Relaxed surfaces of Y2MoO6 (C2/c)

Miller indices refer to the conventional cell with roughly a = 16.4 Å, b = 11.0 Å, c = 5.4 Å, beta = 108.4°. A slab's termination, or an adsorbate's site, needn't be the most stable one. Unless it was free, the lattice is the bulk crystal's, which may come from another functional.

A (42-1) slab with H added as an adsorbate (1 H, 12 Mo, 72 O and 24 Y atoms, net moment 1 μB), relaxed in r2SCAN+U with the first 34 atoms held:
109
Lattice="9.923 0 0 -3.1354 15.0463 0 0 0 25.1509" pbc="T T F"
O 6.801 1.959 6.434
O 2.264 6.889 6.78
O 4.771 4.952 7.212
O -1.338 13.806 7.309
O 7.576 4.703 7.435
O 0.045 9.952 7.478
O 5.594 11.402 7.483
O 8.344 0.036 7.725
O 1.095 2.509 7.738
O 6.612 7.354 7.677
O 2.834 9.625 7.842
O 2.211 12.205 7.824
Mo 6.928 1.406 8.022
Mo 6.17 5.59 8.015
Y -2.159 11.945 8.123
Y 0.665 13.993 8.226
O 2.772 14.878 8.207
Y 0.561 0.365 8.3
Y 3.224 2.865 8.312
Mo 1.477 10.625 8.344
Y -0.307 3.951 8.402
Y -1.197 8.185 8.371
Y 5.189 9.485 8.362
Y 4.488 13.107 8.405
Mo 2.411 6.735 8.461
O 2.037 4.965 8.676
O 5.548 2.429 8.846
O 7.418 9.78 8.817
O 2.841 0.756 8.94
O 4.089 7.359 8.85
O 8.31 2.316 8.968
O 0.939 7.68 9.003
O -0.058 12.134 9.119
O 6.562 13.252 9.278
O 8.558 6.058 9.432
O 5.824 5.295 9.764
O 4.111 11.043 9.838
O 1.423 10.263 10.122
O 3.269 3.043 10.385
O 0.347 0.574 10.509
O -0.011 4.082 10.55
O -1.072 8.549 10.572
O 5.735 8.928 10.578
O 1.442 14.126 10.602
O 4.156 13.758 10.715
O 2.528 6.624 10.862
Mo 7.394 9.663 11.016
O -1.948 11.379 11.015
O 6.904 1.292 11.1
Y 5.425 3.205 11.125
Y 2.582 0.891 11.163
Mo 8.49 5.601 11.169
Y 4.688 6.856 11.233
Y 1.123 8.285 11.307
Y 0.234 12.116 11.298
Y 6.735 13.584 11.403
Y 9.1 2.165 11.517
O 7.619 4.057 11.538
Y 2.03 4.501 11.484
Mo 2.901 14.793 11.458
Mo 3.952 10.776 11.582
O 3.416 9.092 11.813
O -1.042 13.839 11.849
O 7.201 6.621 11.899
O 4.617 1.275 12.109
O 0.012 6.25 12.052
O 5.555 11.524 12.052
O 2.57 11.814 12.073
O 4.267 4.815 12.158
O 1.334 2.327 12.284
O 0.052 10.166 12.573
O 8.705 0.083 12.88
O 7.141 9.343 12.904
O 2.86 14.312 13.199
O 4.844 7.239 13.397
O 1.443 8.223 13.502
O 6.194 3.056 13.673
O 1.75 4.603 13.721
O 0.558 12.737 13.698
O 8.961 2.942 13.817
O -2.598 13.022 13.794
O 4.088 10.627 13.903
O 2.592 0.408 14.031
Y 6.97 7.267 14.118
Y 6.32 10.97 14.159
Mo -0.921 13.68 14.202
Y 4.881 1.416 14.253
Y 1.373 2.493 14.349
Mo -0.014 9.764 14.323
Y 2.724 12.218 14.281
Y 4.027 5.023 14.357
O 8.58 5.54 14.39
Y 0.756 6.383 14.419
Y 3.458 8.485 14.393
Mo 7.565 3.951 14.615
Mo 5.206 14.879 14.629
O 3.502 2.88 14.927
O 6.169 5.343 14.901
O -0.76 8.191 14.868
O -1.328 10.79 14.889
O 4.777 13.126 14.982
O 1.486 10.384 15.134
O 6.936 0.723 15.208
O 2.77 6.64 15.323
O 9.755 0.459 15.425
O 5.868 8.994 15.409
O -0.825 13.518 15.886
O 7.689 3.43 16.216
H 6.047 8.974 16.354

A (42-1) slab (12 Mo, 72 O and 24 Y atoms), relaxed in r2SCAN+U with the first 34 atoms held:
108
Lattice="9.923 0 0 -3.1354 15.0463 0 0 0 25.1509" pbc="T T F"
O 6.801 1.959 6.434
O 2.264 6.889 6.78
O 4.771 4.952 7.212
O -1.338 13.806 7.309
O 7.576 4.703 7.435
O 0.045 9.952 7.478
O 5.594 11.402 7.483
O 8.344 0.036 7.725
O 1.095 2.509 7.738
O 6.612 7.354 7.677
O 2.834 9.625 7.842
O 2.211 12.205 7.824
Mo 6.928 1.406 8.022
Mo 6.17 5.59 8.015
Y -2.159 11.945 8.123
Y 0.665 13.993 8.226
O 2.772 14.878 8.207
Y 0.561 0.365 8.3
Y 3.224 2.865 8.312
Mo 1.477 10.625 8.344
Y -0.307 3.951 8.402
Y -1.197 8.185 8.371
Y 5.189 9.485 8.362
Y 4.488 13.107 8.405
Mo 2.411 6.735 8.461
O 2.037 4.965 8.676
O 5.548 2.429 8.846
O 7.418 9.78 8.817
O 2.841 0.756 8.94
O 4.089 7.359 8.85
O 8.31 2.316 8.968
O 0.939 7.68 9.003
O -0.058 12.134 9.119
O 6.562 13.252 9.278
O 8.535 6.101 9.459
O 5.827 5.294 9.763
O 4.152 11.052 9.85
O 1.416 10.254 10.117
O 3.262 3.034 10.381
O 0.325 0.583 10.513
O -0.024 4.102 10.551
O -1.069 8.568 10.615
O 5.836 8.913 10.557
O 1.432 14.131 10.599
O 4.151 13.759 10.72
O 2.54 6.615 10.861
O -2.023 11.321 10.94
O 6.899 1.292 11.098
Y 5.422 3.194 11.127
Mo 7.45 9.605 11.053
Y 2.564 0.882 11.17
Mo 8.486 5.625 11.198
Y 4.692 6.818 11.244
Y 0.232 12.127 11.298
Y 1.22 8.295 11.359
Y 6.684 13.602 11.413
Y 9.089 2.181 11.531
Y 2.023 4.492 11.485
Mo 2.889 14.796 11.459
O 7.611 4.083 11.558
Mo 3.925 10.815 11.604
O 3.475 9.099 11.721
O -1.087 13.806 11.795
O 7.222 6.661 11.935
O 2.52 11.85 12.044
O 4.61 1.272 12.105
O 4.262 4.791 12.144
O 0.021 6.291 12.056
O 5.538 11.509 12.101
O 1.326 2.34 12.275
O 0.035 10.167 12.542
O 7.221 9.364 12.806
O 8.682 0.081 12.893
O 2.841 14.319 13.198
O 4.81 7.169 13.38
O 1.508 8.286 13.539
O 6.201 3.056 13.683
O 1.745 4.619 13.715
O 0.513 12.744 13.66
O 8.963 2.942 13.81
O 3.959 10.641 13.842
O -2.636 13.058 13.803
O 2.549 0.408 13.981
Y 6.886 7.312 14.249
Mo -0.961 13.684 14.201
Y 4.891 1.423 14.254
Y 1.362 2.509 14.344
Mo -0.025 9.793 14.314
Y 6.189 10.931 14.295
Y 2.651 12.235 14.285
Y 4.023 5.012 14.357
O 8.601 5.539 14.441
Y 0.784 6.427 14.429
Y 3.609 8.475 14.535
Mo 7.581 3.966 14.631
Mo 5.199 14.834 14.641
O -0.761 8.213 14.833
O -1.382 10.794 14.819
O 3.491 2.866 14.918
O 6.164 5.337 14.929
O 4.76 13.071 14.98
O 6.93 0.677 15.222
O 5.781 9.017 15.174
O 1.408 10.465 15.179
O 2.788 6.616 15.348
O 9.736 0.419 15.445
O -0.823 13.532 15.882
O 7.71 3.415 16.219
